Relaxed point defects in CuPS (Pna21)

Each is one defect in a periodic cell, named by the atoms that it adds and removes. Nearby atoms may have rearranged, and its site needn't be the most stable one. Unless it was free, the lattice is the bulk crystal's, which may come from another functional.

P in place of one Cu atom (Cu31P33S32, charge -4), loosely relaxed in r2SCAN:
96
Lattice="7.2844 0 10.3393 -7.2844 0 10.3393 7.2844 -10.9525 0" pbc="T T T"
P 6.354 -9.985 1.244
P 4.42 -6.392 2.547
Cu 0.915 -2.769 2.501
P 8.12 -10.086 2.601
S 8.125 -8.372 3.769
S 4.479 -8.106 3.756
P 4.529 -4.56 3.798
P 0.947 -0.972 3.796
S 0.918 -4.593 3.921
P 2.707 -4.603 5.045
Cu 2.796 -0.973 5.004
Cu 2.639 -8.255 5.162
Cu 6.277 -8.183 5.209
Cu 6.22 -4.57 5.227
P -0.822 -0.906 5.152
S 2.774 -2.889 6.237
P 2.656 -6.341 6.309
S -0.867 -2.67 6.272
P 6.396 -10.059 6.418
S 10.03 -10.237 6.513
S 6.179 -6.334 6.63
S 2.783 -10.012 6.732
P 8.253 -10.235 7.662
Cu 11.972 -10.085 7.682
Cu 0.981 -6.369 7.746
P 4.293 -6.38 7.724
Cu 0.971 -2.812 7.679
Cu 4.62 -2.575 7.744
Cu 8.164 -6.422 7.753
Cu -2.607 -2.711 7.781
Cu 4.772 -10.189 7.903
S 8.225 -8.52 8.751
P 4.54 -4.483 8.861
S 0.986 -8.331 8.952
P -2.67 -4.58 8.981
P 0.959 -1.01 8.974
S 1.004 -4.616 9.164
S 8.281 -4.612 9.167
S 4.683 -0.779 9.228
S -2.511 -0.998 9.312
S 4.844 -8.577 9.657
Cu 6.269 -4.603 10.246
Cu 9.964 -8.325 10.266
Cu -0.934 -8.182 10.278
Cu -0.966 -4.762 10.328
P 2.827 -4.599 10.259
P 10.078 -4.623 10.286
Cu 2.7 -0.896 10.323
P 6.479 -0.826 10.333
Cu -4.522 -0.877 10.373
Cu 2.747 -8.293 10.47
P -0.703 -0.853 10.538
P 6.511 -7.407 10.59
P 6.198 -9.52 11.204
S 6.394 -2.6 11.426
P 9.949 -6.468 11.5
P 2.557 -6.364 11.545
S -4.504 -2.914 11.481
S -0.812 -2.9 11.543
S 2.795 -2.887 11.466
S 9.955 -10.114 11.782
S -1.047 -6.439 11.839
S 2.652 -10.14 11.906
S 6.087 -5.993 12.035
P 8.049 -10.069 12.789
Cu 8.19 -6.351 12.797
Cu 11.902 -10.078 12.928
Cu 4.801 -9.94 12.871
Cu -2.604 -2.763 12.866
Cu 0.964 -2.756 12.926
Cu 4.603 -2.71 12.928
Cu 0.871 -6.197 13.014
P 3.418 -6.426 13.583
S 8.193 -8.323 14.018
S 4.559 -8.136 14.217
P 4.418 -4.567 14.173
P 1.051 -0.897 14.154
S -2.499 -0.824 14.243
S 4.661 -0.873 14.382
S 0.929 -4.477 14.485
Cu 6.231 -4.665 15.448
P -0.726 -0.85 15.442
Cu 6.418 -8.13 15.503
Cu 2.72 -8.352 15.58
P 2.754 -4.537 15.587
Cu 2.724 -0.795 15.596
P 6.454 -9.983 16.716
S -0.888 -2.556 16.671
P 2.645 -6.441 16.773
S 2.774 -2.808 16.769
S 6.274 -6.324 16.986
P 8.204 -10.059 18.101
P 4.433 -6.365 18.067
Cu 0.936 -2.715 18.106
S 4.535 -8.12 19.212
P 1.004 -0.907 19.376

P in place of one S atom (Cu32P33S31, charge +1), relaxed in r2SCAN:
96
Lattice="7.2844 0 10.3393 -7.2844 0 10.3393 7.2844 -10.9525 0" pbc="T T T"
P 6.299 -10.013 1.259
P 8.14 -10.122 2.532
P 4.482 -6.362 2.593
Cu 1 -2.795 2.59
S 8.151 -8.378 3.741
S 4.497 -8.09 3.768
P 0.953 -0.959 3.832
P 4.61 -4.535 3.851
S 1.018 -4.626 4.061
Cu 2.649 -8.264 5.169
Cu 6.317 -8.192 5.159
P 2.814 -4.607 5.168
Cu 6.335 -4.578 5.231
P -0.826 -0.899 5.161
Cu 2.671 -0.886 5.206
S 2.795 -2.878 6.341
S -0.847 -2.63 6.345
P 6.33 -10.021 6.416
P 2.688 -6.426 6.413
S 2.637 -10.097 6.648
S 6.282 -6.357 6.642
S 9.908 -10.097 6.652
P 4.476 -6.354 7.741
Cu 4.613 -10.051 7.794
P 8.112 -10.087 7.759
Cu 11.883 -10.073 7.78
Cu 0.957 -6.351 7.772
Cu 8.245 -6.373 7.801
Cu 0.99 -2.794 7.759
Cu -2.654 -2.707 7.753
Cu 4.625 -2.703 7.76
S 8.125 -8.362 8.94
S 0.834 -8.341 8.91
S 4.473 -8.07 8.935
P -2.672 -4.542 9.004
P 4.61 -4.541 8.997
P 0.953 -0.959 9.006
S 1.009 -4.621 9.229
S 8.302 -4.624 9.246
S -2.608 -0.87 9.205
S 4.645 -0.872 9.223
Cu 9.937 -8.275 10.35
Cu 6.289 -8.191 10.348
P 2.817 -4.612 10.322
P 10.116 -4.635 10.341
Cu -4.571 -0.923 10.347
P -0.823 -0.89 10.345
Cu 2.633 -8.294 10.358
Cu -0.985 -8.177 10.35
Cu -0.956 -4.595 10.383
Cu 6.324 -4.602 10.379
Cu 2.678 -0.884 10.369
P 6.418 -0.879 10.369
S -4.482 -2.89 11.511
S 2.792 -2.886 11.503
S -0.851 -2.613 11.523
S 6.431 -2.616 11.523
P 6.315 -10.025 11.608
P 2.663 -6.443 11.578
P 9.975 -6.441 11.605
P 2.681 -10.077 11.707
S 9.919 -10.103 11.818
S 6.271 -6.36 11.816
S -1.007 -6.346 11.824
Cu 4.529 -10.129 12.927
P 8.112 -10.098 12.917
P 4.469 -6.389 12.908
Cu 0.997 -2.793 12.932
Cu -2.655 -2.705 12.938
Cu 4.615 -2.712 12.935
Cu 11.87 -10.08 12.968
Cu 0.967 -6.383 12.983
Cu 8.243 -6.377 12.965
S 8.121 -8.372 14.097
S 4.477 -8.137 14.085
P 4.595 -4.564 14.164
P 0.958 -0.959 14.177
S 1.006 -4.626 14.4
S -2.622 -0.883 14.426
S 4.648 -0.883 14.402
Cu 2.653 -8.26 15.509
Cu 6.272 -8.176 15.512
P 2.812 -4.628 15.503
Cu 6.32 -4.598 15.53
P -0.817 -0.882 15.52
Cu 2.681 -0.891 15.549
S 2.786 -2.892 16.68
S -0.82 -2.606 16.727
P 6.331 -10.016 16.766
P 2.682 -6.441 16.774
S 6.269 -6.347 16.976
P 8.119 -10.068 18.087
P 4.478 -6.368 18.095
Cu 1.006 -2.776 18.146
S 4.493 -8.092 19.271
P 0.943 -0.925 19.384

P in place of one S atom (Cu32P33S31, charge -1), relaxed in r2SCAN:
96
Lattice="7.2844 0 10.3393 -7.2844 0 10.3393 7.2844 -10.9525 0" pbc="T T T"
P 6.353 -10.019 1.266
P 8.207 -10.089 2.542
P 4.471 -6.369 2.585
Cu 1.001 -2.79 2.594
S 8.119 -8.358 3.785
S 4.489 -8.092 3.76
P 4.591 -4.542 3.826
P 0.952 -0.941 3.83
S 1.015 -4.626 4.061
Cu 2.647 -8.268 5.176
Cu 6.299 -8.179 5.183
P 2.814 -4.617 5.171
Cu 6.323 -4.609 5.181
P -0.815 -0.887 5.168
Cu 2.668 -0.894 5.209
S 2.793 -2.89 6.344
S -0.848 -2.622 6.346
P 6.325 -10.023 6.424
P 2.691 -6.432 6.421
S 2.624 -10.103 6.649
S 6.272 -6.345 6.644
S 9.91 -10.102 6.656
Cu 4.599 -10.076 7.785
P 8.106 -10.096 7.755
Cu 11.889 -10.076 7.779
Cu 0.964 -6.357 7.778
P 4.474 -6.362 7.76
Cu 8.244 -6.377 7.786
Cu 0.987 -2.793 7.769
Cu -2.657 -2.708 7.759
Cu 4.633 -2.7 7.769
S 0.841 -8.358 8.906
S 8.123 -8.365 8.932
S 4.475 -8.083 8.932
P -2.684 -4.545 9.008
P 4.597 -4.54 9.01
P 0.943 -0.955 9.013
S 1.018 -4.629 9.243
S 8.298 -4.642 9.241
S -2.632 -0.88 9.224
S 4.656 -0.866 9.232
Cu 9.932 -8.285 10.345
Cu -0.979 -8.187 10.348
P 10.103 -4.629 10.345
P -0.847 -0.876 10.348
P 6.463 -0.866 10.343
Cu 2.635 -8.321 10.367
Cu 6.284 -8.182 10.357
Cu -0.959 -4.601 10.377
P 2.82 -4.618 10.357
Cu 6.325 -4.594 10.374
Cu -4.625 -0.876 10.362
Cu 2.676 -0.879 10.359
S -4.496 -2.885 11.485
S 2.794 -2.87 11.51
S -0.857 -2.608 11.52
S 6.44 -2.605 11.512
P 6.309 -10.016 11.616
P 2.681 -6.454 11.575
P 9.971 -6.45 11.593
P 2.708 -10.111 11.763
S 9.932 -10.111 11.827
S -1.01 -6.347 11.825
S 6.271 -6.342 11.821
P 8.11 -10.098 12.913
Cu 11.903 -10.087 12.947
P 4.463 -6.373 12.923
Cu 0.994 -2.791 12.932
Cu -2.676 -2.704 12.928
Cu 4.631 -2.698 12.931
Cu 4.574 -10.083 12.973
Cu 0.975 -6.403 12.962
Cu 8.245 -6.373 12.956
S 8.131 -8.366 14.09
S 4.502 -8.078 14.115
P 4.589 -4.544 14.164
P 0.947 -0.956 14.176
S 1.019 -4.634 14.394
S -2.633 -0.866 14.414
S 4.658 -0.866 14.41
Cu 2.641 -8.263 15.511
Cu 6.307 -8.176 15.524
P 2.814 -4.617 15.507
Cu 6.318 -4.601 15.524
P -0.838 -0.895 15.514
Cu 2.676 -0.887 15.533
S 2.792 -2.884 16.674
S -0.848 -2.632 16.683
P 6.331 -10.021 16.756
P 2.69 -6.434 16.764
S 6.272 -6.336 16.987
P 8.106 -10.099 18.098
P 4.472 -6.358 18.096
Cu 0.99 -2.822 18.098
S 4.495 -8.088 19.268
P 0.946 -0.972 19.329

S in place of one Cu atom (Cu31P32S33, charge +1), loosely relaxed in r2SCAN:
96
Lattice="7.2844 0 10.3393 -7.2844 0 10.3393 7.2844 -10.9525 0" pbc="T T T"
P 6.352 -9.984 1.252
P 8.141 -10.056 2.562
P 4.457 -6.341 2.587
Cu 0.961 -2.762 2.553
S 8.142 -8.342 3.749
S 4.492 -8.069 3.764
P 4.579 -4.516 3.819
P 0.963 -0.929 3.794
S 0.964 -4.56 4.041
P 2.772 -4.555 5.111
P -0.829 -0.871 5.143
Cu 2.745 -0.88 5.082
Cu 2.659 -8.239 5.174
Cu 6.3 -8.137 5.181
Cu 6.281 -4.597 5.209
S 2.799 -2.827 6.282
S -0.862 -2.576 6.346
P 6.332 -10.006 6.388
P 2.645 -6.352 6.352
S 2.612 -10.084 6.626
S 9.939 -10.115 6.592
S 6.257 -6.322 6.659
P 8.135 -10.236 7.634
Cu 11.901 -10.082 7.744
Cu 0.938 -6.355 7.748
P 4.385 -6.312 7.687
Cu 1.015 -2.848 7.707
Cu 4.601 -10.039 7.751
Cu -2.677 -2.707 7.75
Cu 4.6 -2.657 7.752
Cu 8.211 -6.457 7.862
S 4.308 -7.997 8.773
S 8.339 -8.5 8.911
S 0.825 -8.337 8.907
P -2.71 -4.543 9.003
P 4.555 -4.51 8.965
P 1.006 -1.028 8.966
S 0.998 -4.632 9.218
S 8.252 -4.647 9.243
S -2.624 -0.849 9.201
S 4.672 -0.827 9.222
P -0.812 -1.01 10.248
S 6.717 -8.636 10.331
Cu -0.995 -8.153 10.348
Cu 2.631 -8.207 10.345
Cu -0.974 -4.619 10.346
P 2.801 -4.603 10.323
Cu 6.265 -4.561 10.34
P 10.069 -4.613 10.329
Cu -4.599 -0.879 10.344
Cu 2.708 -0.913 10.343
Cu 10.117 -8.254 10.418
P 6.456 -0.852 10.35
S -4.512 -2.873 11.482
S 2.793 -2.875 11.499
S -0.846 -2.642 11.505
S 6.399 -2.586 11.506
P 6.509 -10.182 11.63
P 2.667 -6.386 11.609
P 9.932 -6.412 11.615
S 2.657 -10.066 11.773
S 9.987 -10.139 11.822
S -1.033 -6.333 11.817
S 6.187 -6.102 11.974
Cu 4.693 -9.959 12.848
Cu 1.011 -2.818 12.931
Cu -2.685 -2.696 12.904
P 8.275 -10.113 13.024
Cu 11.937 -10.059 12.979
Cu 0.93 -6.347 12.959
Cu 8.206 -6.33 12.982
P 4.428 -6.245 12.978
Cu 4.596 -2.681 12.964
S 8.148 -8.349 14.089
S 4.496 -8.043 14.078
P 1.002 -0.999 14.203
P 4.502 -4.488 14.267
S -2.576 -0.793 14.287
S 0.964 -4.615 14.425
S 4.647 -0.854 14.409
Cu 2.679 -8.245 15.475
Cu 6.278 -8.143 15.507
P -0.808 -0.855 15.492
P 2.735 -4.59 15.569
Cu 6.292 -4.55 15.554
Cu 2.704 -0.92 15.588
P 6.34 -9.989 16.729
S -0.896 -2.575 16.651
P 2.643 -6.454 16.789
S 2.727 -2.878 16.752
S 6.247 -6.316 16.972
P 8.108 -10.067 18.088
P 4.459 -6.35 18.085
Cu 0.905 -2.79 18.129
S 4.524 -8.096 19.233
P 0.938 -0.94 19.342

S in place of one Cu atom (Cu31P32S33, charge -1), relaxed in r2SCAN:
96
Lattice="7.2844 0 10.3393 -7.2844 0 10.3393 7.2844 -10.9525 0" pbc="T T T"
P 6.32 -9.965 1.219
P 8.108 -10.063 2.54
P 4.462 -6.36 2.54
Cu 0.966 -2.788 2.516
S 8.148 -8.343 3.719
S 4.509 -8.078 3.724
P 4.587 -4.532 3.775
P 0.942 -0.955 3.758
S 1.007 -4.599 4.044
P 2.801 -4.587 5.107
Cu 2.699 -0.96 5.069
P -0.824 -0.872 5.116
Cu 2.701 -8.26 5.176
Cu 6.309 -8.162 5.154
Cu 6.28 -4.592 5.173
S 2.814 -2.875 6.291
S -0.854 -2.585 6.316
P 6.39 -10.033 6.353
P 2.672 -6.389 6.354
S 10.002 -10.155 6.483
S 2.665 -10.086 6.64
S 6.263 -6.324 6.611
P 8.216 -10.16 7.603
Cu 11.897 -10.069 7.714
Cu 4.67 -10.021 7.74
Cu 0.954 -6.365 7.734
P 4.427 -6.362 7.676
Cu 1.018 -2.87 7.683
Cu 8.201 -6.507 7.823
Cu -2.648 -2.691 7.756
Cu 4.623 -2.679 7.753
S 8.086 -8.557 8.827
S 4.453 -8.022 8.813
S 0.857 -8.343 8.899
P 4.561 -4.544 8.945
P 1.036 -1.016 8.878
P -2.698 -4.547 8.981
S 8.272 -4.674 9.209
S 1.008 -4.645 9.208
S -2.589 -0.838 9.171
S 4.657 -0.824 9.19
P -0.745 -0.863 10.215
Cu 9.868 -8.277 10.268
Cu 2.693 -8.225 10.309
Cu -1.003 -8.139 10.302
Cu -0.97 -4.579 10.344
P 2.815 -4.609 10.308
P 10.078 -4.634 10.306
Cu 6.293 -4.543 10.262
Cu -4.562 -0.887 10.322
Cu 2.691 -0.888 10.324
P 6.454 -0.812 10.301
S 6.441 -8.205 11.153
S -0.796 -2.568 11.444
S 6.394 -2.536 11.446
S -4.497 -2.89 11.46
S 2.803 -2.877 11.475
P 9.946 -6.455 11.554
P 2.725 -6.401 11.584
S 2.625 -10.087 11.773
S 9.898 -10.114 11.797
P 6.286 -10.034 11.761
S -1.011 -6.326 11.788
S 6.257 -5.616 12.219
Cu -2.624 -2.721 12.838
Cu 11.879 -10.063 12.915
Cu 0.969 -6.346 12.919
Cu 1.012 -2.81 12.922
Cu 4.476 -10.074 13.041
P 8.172 -10.135 13
Cu 8.27 -6.44 12.972
P 4.446 -6.195 13.001
Cu 4.588 -2.64 12.955
S 8.182 -8.38 14.137
S 4.503 -8.005 14.074
P 1.009 -1.001 14.212
P 4.472 -4.446 14.291
S 0.97 -4.623 14.406
S -2.581 -0.916 14.361
S 4.64 -0.829 14.387
Cu 2.68 -8.246 15.484
Cu 6.292 -8.165 15.493
P -0.797 -0.896 15.508
P 2.724 -4.578 15.59
Cu 6.291 -4.562 15.561
Cu 2.713 -0.914 15.592
P 6.357 -10.012 16.725
S -0.858 -2.618 16.68
P 2.637 -6.443 16.78
S 2.736 -2.862 16.768
S 6.254 -6.336 16.965
P 8.137 -10.072 18.064
P 4.446 -6.362 18.071
Cu 0.928 -2.795 18.154
S 4.468 -8.1 19.229
P 0.962 -0.924 19.33

S in place of one Cu atom (Cu31P32S33, charge -3), loosely relaxed in r2SCAN:
96
Lattice="7.2844 0 10.3393 -7.2844 0 10.3393 7.2844 -10.9525 0" pbc="T T T"
P 6.293 -9.96 1.195
P 8.087 -10.068 2.507
Cu 0.915 -2.809 2.517
P 4.433 -6.337 2.571
S 8.125 -8.371 3.727
S 4.42 -8.094 3.704
P 0.825 -0.955 3.747
P 4.573 -4.481 3.789
S 0.976 -4.627 4.003
Cu 6.259 -8.377 4.998
Cu 2.537 -0.804 5.049
P 2.776 -4.574 5.139
P -0.865 -0.904 5.13
Cu 2.601 -8.22 5.154
Cu 6.243 -4.844 5.168
S 2.647 -2.819 6.266
S -0.903 -2.626 6.313
P 6.31 -10.077 6.398
P 2.717 -6.385 6.399
S 6.314 -6.688 6.511
S 9.925 -10.086 6.559
S 2.669 -9.978 6.695
S 6.335 -3.616 7.082
Cu 4.61 -2.166 7.492
Cu 11.962 -10.003 7.643
P 8.132 -10.1 7.708
Cu 8.25 -6.429 7.73
P 4.594 -6.335 7.651
Cu 4.636 -10.017 7.838
Cu 1.008 -6.272 7.783
Cu 0.926 -2.841 7.78
Cu -2.7 -2.656 7.765
P 4.885 -4.31 8.578
S 8.125 -8.39 8.91
S 4.482 -8.006 8.948
S 0.895 -8.222 8.999
P -2.706 -4.505 9.002
P 0.92 -0.963 8.962
S 8.321 -4.711 9.242
S -2.646 -0.83 9.25
S 4.6 -0.717 9.195
S 0.972 -4.604 9.296
Cu 9.967 -8.245 10.285
Cu -1.018 -8.1 10.323
P 10.058 -4.65 10.301
P 2.861 -4.611 10.337
Cu 6.236 -4.589 10.299
Cu 2.625 -0.913 10.34
P 6.426 -0.809 10.286
Cu 2.68 -8.18 10.432
Cu 6.267 -8.19 10.366
Cu -0.995 -4.522 10.387
Cu -4.639 -0.808 10.362
P -0.836 -0.806 10.365
S -4.58 -2.893 11.417
S 6.374 -2.572 11.408
S 2.704 -2.85 11.536
S -0.896 -2.541 11.541
P 9.971 -6.431 11.566
S 9.908 -10.053 11.712
P 6.223 -10.004 11.651
P 2.606 -6.358 11.693
S -1.04 -6.297 11.814
S 6.205 -6.269 11.767
S 2.605 -10.069 11.855
P 8.094 -10.018 12.821
Cu -2.843 -2.622 12.83
Cu 11.853 -10.076 12.882
Cu 8.192 -6.354 12.866
P 4.406 -6.327 12.936
Cu 4.574 -2.682 12.859
Cu 0.871 -6.291 13.045
Cu 0.927 -2.684 12.97
S 8.116 -8.31 14.027
S 4.513 -8.105 13.954
S -2.943 -0.641 14.02
P 1.084 -0.78 14.109
P 4.556 -4.491 14.151
S 4.649 -0.857 14.344
S 0.937 -4.508 14.439
Cu 2.729 -8.214 15.421
Cu 6.239 -8.02 15.444
Cu 6.295 -4.589 15.488
P 2.779 -4.537 15.501
S -1.936 -1.675 15.505
Cu 2.791 -0.696 15.539
P -0.116 -0.801 15.905
P 6.499 -9.834 16.716
P 2.696 -6.395 16.709
S 2.768 -2.791 16.657
S 6.295 -6.276 16.985
Cu 0.906 -2.539 17.925
P 8.132 -9.909 18.144
P 4.474 -6.284 18.053
S 4.497 -8.04 19.187
P 0.939 -0.852 19.317

S in place of one P atom (Cu32P31S33, charge +1), relaxed in r2SCAN:
96
Lattice="7.2844 0 10.3393 -7.2844 0 10.3393 7.2844 -10.9525 0" pbc="T T T"
P 6.323 -10.003 1.219
P 8.102 -10.084 2.554
P 4.465 -6.34 2.565
Cu 0.971 -2.782 2.572
S 8.137 -8.354 3.721
S 4.496 -8.073 3.752
P 4.588 -4.526 3.816
P 0.956 -0.945 3.807
S 1.001 -4.604 4.048
P -0.824 -0.875 5.143
Cu 2.728 -8.229 5.228
Cu 6.308 -8.164 5.164
P 2.804 -4.583 5.152
Cu 6.313 -4.599 5.178
Cu 2.693 -0.876 5.154
S 2.783 -2.852 6.32
S -0.85 -2.601 6.318
P 6.323 -10.008 6.396
P 2.664 -6.38 6.428
S 2.596 -10.101 6.608
S 9.901 -10.092 6.619
S 6.272 -6.331 6.637
Cu 4.576 -10.064 7.73
P 8.107 -10.079 7.726
P 4.465 -6.334 7.734
Cu -2.693 -2.75 7.68
Cu 11.862 -10.073 7.768
Cu 8.243 -6.392 7.778
Cu 0.928 -6.343 7.781
Cu 0.984 -2.777 7.753
Cu 4.605 -2.695 7.759
S 8.119 -8.368 8.934
S 0.824 -8.348 8.9
S 4.445 -8.081 8.875
P -2.699 -4.539 8.986
P 4.598 -4.53 9.002
P 0.928 -0.933 8.99
S -2.698 -0.907 9.127
S 0.996 -4.606 9.23
S 8.286 -4.635 9.217
S 4.62 -0.854 9.223
P -0.92 -0.893 10.229
Cu 2.626 -8.262 10.318
Cu 9.939 -8.253 10.337
Cu -1.008 -8.158 10.33
Cu 6.244 -8.147 10.274
P 2.802 -4.6 10.326
P 10.084 -4.606 10.316
Cu -4.634 -0.897 10.322
P 6.429 -0.878 10.321
Cu -0.981 -4.566 10.366
Cu 6.323 -4.61 10.368
Cu 2.644 -0.867 10.375
S 6.26 -10.092 11.43
S -4.516 -2.874 11.481
S 2.774 -2.87 11.5
S 6.416 -2.607 11.495
S -0.884 -2.549 11.484
P 2.676 -6.427 11.564
P 9.961 -6.419 11.583
S 2.594 -10.104 11.761
S 9.938 -10.085 11.84
S 6.284 -6.384 11.787
S -1.024 -6.325 11.795
Cu 4.573 -10.071 12.872
Cu 0.947 -6.365 12.926
P 4.469 -6.366 12.884
Cu 0.969 -2.754 12.912
Cu -2.693 -2.7 12.904
Cu 4.611 -2.709 12.914
Cu 11.929 -10.059 12.975
Cu 8.237 -6.358 12.953
P 8.29 -10.056 13.096
S 4.513 -8.112 14.04
P 4.584 -4.554 14.146
S 8.191 -8.311 14.17
P 0.974 -0.965 14.213
S -2.615 -0.834 14.345
S 0.988 -4.621 14.367
S 4.65 -0.873 14.39
Cu 2.676 -8.265 15.462
Cu 6.278 -8.155 15.506
P 2.789 -4.636 15.465
Cu 6.306 -4.592 15.513
P -0.852 -0.864 15.512
Cu 2.71 -0.948 15.587
P 6.3 -9.996 16.745
P 2.669 -6.447 16.731
S 2.746 -2.923 16.665
S -0.886 -2.603 16.657
S 6.256 -6.33 16.969
P 8.081 -10.077 18.077
P 4.454 -6.356 18.069
Cu 0.941 -2.807 18.089
S 4.477 -8.079 19.246
P 0.915 -0.955 19.312

S in place of one P atom (Cu32P31S33, charge -1), loosely relaxed in r2SCAN:
96
Lattice="7.2844 0 10.3393 -7.2844 0 10.3393 7.2844 -10.9525 0" pbc="T T T"
P 6.286 -10.008 1.247
P 8.088 -10.094 2.545
P 4.482 -6.342 2.573
Cu 0.987 -2.776 2.575
S 8.154 -8.359 3.717
S 4.557 -8.059 3.749
P 4.603 -4.514 3.811
P 0.953 -0.941 3.816
S 1.03 -4.593 4.05
Cu 2.706 -0.879 5.143
Cu 6.346 -8.162 5.176
P 2.824 -4.57 5.157
Cu 6.329 -4.593 5.168
P -0.828 -0.887 5.157
Cu 2.839 -8.205 5.282
S 2.795 -2.842 6.334
S -0.82 -2.635 6.299
P 6.324 -10.006 6.405
P 2.717 -6.357 6.443
S 9.902 -10.112 6.631
S 6.29 -6.314 6.638
S 2.606 -10.093 6.651
Cu -2.703 -2.87 7.594
Cu 4.58 -10.072 7.747
P 8.099 -10.088 7.738
P 4.48 -6.29 7.74
Cu 11.872 -10.117 7.772
Cu 0.959 -6.351 7.778
Cu 8.265 -6.38 7.768
Cu 0.99 -2.773 7.761
Cu 4.613 -2.676 7.777
S 0.826 -8.35 8.915
S 8.166 -8.357 8.933
S 4.453 -8.035 8.854
S -2.823 -1.071 8.933
P -2.685 -4.585 8.978
P 4.624 -4.504 9.03
P 0.86 -0.928 9.001
S 1.015 -4.611 9.236
S 8.299 -4.635 9.219
S 4.569 -0.86 9.266
P -1.1 -0.871 10.107
Cu 6.31 -8.027 10.203
Cu 2.628 -8.279 10.328
Cu -1.007 -8.168 10.343
P 2.818 -4.591 10.34
P 10.099 -4.617 10.326
Cu -4.652 -0.89 10.286
P 6.398 -0.87 10.332
Cu 9.95 -8.31 10.412
Cu 6.35 -4.629 10.394
Cu -0.973 -4.527 10.37
Cu 2.561 -0.809 10.417
S 5.793 -10.087 11.041
S -0.901 -2.493 11.429
S -4.511 -2.87 11.475
S 2.763 -2.858 11.508
S 6.417 -2.601 11.506
P 2.708 -6.435 11.564
P 9.973 -6.432 11.591
S 2.585 -10.133 11.791
S 6.33 -6.4 11.816
S -1.01 -6.313 11.784
S 9.885 -10.071 11.925
Cu 4.64 -10.082 12.943
Cu 0.968 -6.375 12.912
P 4.499 -6.384 12.891
Cu -2.67 -2.695 12.883
Cu 0.962 -2.703 12.927
Cu 4.603 -2.716 12.921
Cu 11.871 -10.082 12.976
Cu 8.292 -6.394 13.005
P 8.052 -9.898 13.085
S 4.546 -8.125 14.056
P 4.595 -4.567 14.148
P 0.987 -0.877 14.214
S 8.307 -8.222 14.35
S 0.996 -4.624 14.347
S 4.644 -0.875 14.408
S -2.594 -0.848 14.354
Cu 2.689 -8.295 15.461
Cu 6.34 -8.171 15.513
P 2.787 -4.647 15.461
Cu 6.326 -4.64 15.505
P -0.785 -0.878 15.497
Cu 2.706 -0.906 15.582
S 2.739 -2.94 16.637
P 6.302 -10.019 16.745
P 2.685 -6.468 16.721
S -0.884 -2.616 16.663
S 6.268 -6.356 16.984
P 8.083 -10.078 18.077
P 4.464 -6.395 18.086
Cu 0.94 -2.806 18.087
S 4.475 -8.121 19.255
P 0.878 -0.953 19.317

S in place of one P atom (Cu32P31S33, charge -3), loosely relaxed in r2SCAN:
96
Lattice="7.2844 0 10.3393 -7.2844 0 10.3393 7.2844 -10.9525 0" pbc="T T T"
P 6.263 -10.038 1.257
P 8.048 -10.121 2.588
P 4.482 -6.38 2.577
Cu 0.943 -2.775 2.572
S 8.115 -8.365 3.746
S 4.513 -8.097 3.77
P 4.576 -4.539 3.801
P 0.911 -0.96 3.846
S 0.997 -4.603 4.017
P 2.791 -4.584 5.115
Cu 6.344 -4.542 5.115
Cu 2.716 -0.871 5.121
Cu 2.708 -8.254 5.213
Cu 6.32 -8.187 5.192
P -0.848 -0.9 5.196
S 2.766 -2.85 6.299
S -0.858 -2.653 6.329
P 6.317 -10.028 6.446
P 2.68 -6.372 6.371
S 9.925 -10.068 6.585
S 6.309 -6.275 6.557
S 2.639 -10.098 6.662
P 4.468 -6.256 7.617
P 8.118 -10.161 7.741
Cu 11.881 -10.115 7.737
Cu -2.658 -2.792 7.747
Cu 0.97 -2.766 7.748
Cu 4.61 -2.633 7.715
Cu 4.587 -10.151 7.819
Cu 0.981 -6.403 7.789
Cu 8.237 -6.397 7.768
S 4.506 -7.947 8.745
S 8.15 -8.353 8.933
P 4.601 -4.482 8.941
S 0.906 -8.376 8.964
P -2.665 -4.603 8.999
P 0.863 -0.916 8.988
S 1.026 -4.631 9.212
S 8.311 -4.634 9.208
S -2.657 -1.037 9.169
S 4.603 -0.854 9.233
Cu 6.372 -7.809 10.24
Cu -0.977 -8.228 10.316
P 2.828 -4.598 10.309
Cu 6.32 -4.601 10.304
P 10.105 -4.627 10.341
Cu -4.608 -0.882 10.337
P 6.417 -0.868 10.319
Cu 2.611 -0.832 10.34
Cu 2.799 -8.326 10.358
Cu 9.931 -8.323 10.379
Cu -0.96 -4.699 10.363
P -0.965 -0.628 10.51
S 5.294 -9.609 10.93
S -4.525 -2.895 11.498
S 2.771 -2.874 11.477
S -0.889 -2.802 11.52
S 6.406 -2.609 11.482
P 2.735 -6.453 11.551
P 9.981 -6.46 11.584
S -1.001 -6.429 11.816
S 2.552 -10.163 11.908
S 9.878 -10.113 11.862
S 6.326 -6.236 11.859
P 7.958 -10.047 12.897
Cu 1.005 -6.386 12.919
P 4.489 -6.336 12.915
Cu 0.898 -2.771 12.892
Cu -2.653 -2.741 12.888
Cu 4.597 -2.703 12.916
Cu 11.835 -10.097 12.967
Cu 4.813 -10.019 13.021
Cu 8.301 -6.421 12.998
S 4.52 -8.046 14.109
P 0.982 -0.923 14.149
S 8.209 -8.331 14.199
P 4.586 -4.53 14.175
S 1.038 -4.613 14.346
S -2.576 -0.847 14.325
S 4.638 -0.881 14.411
Cu 2.654 -8.259 15.479
Cu 6.35 -8.172 15.516
P 2.802 -4.614 15.504
Cu 6.324 -4.641 15.518
P -0.767 -0.877 15.464
Cu 2.671 -0.883 15.552
P 6.337 -10.026 16.744
P 2.679 -6.441 16.739
S 2.783 -2.894 16.682
S -0.858 -2.601 16.655
S 6.279 -6.361 16.996
P 8.114 -10.087 18.087
P 4.459 -6.395 18.094
Cu 0.97 -2.778 18.096
S 4.492 -8.133 19.254
P 0.933 -0.943 19.348
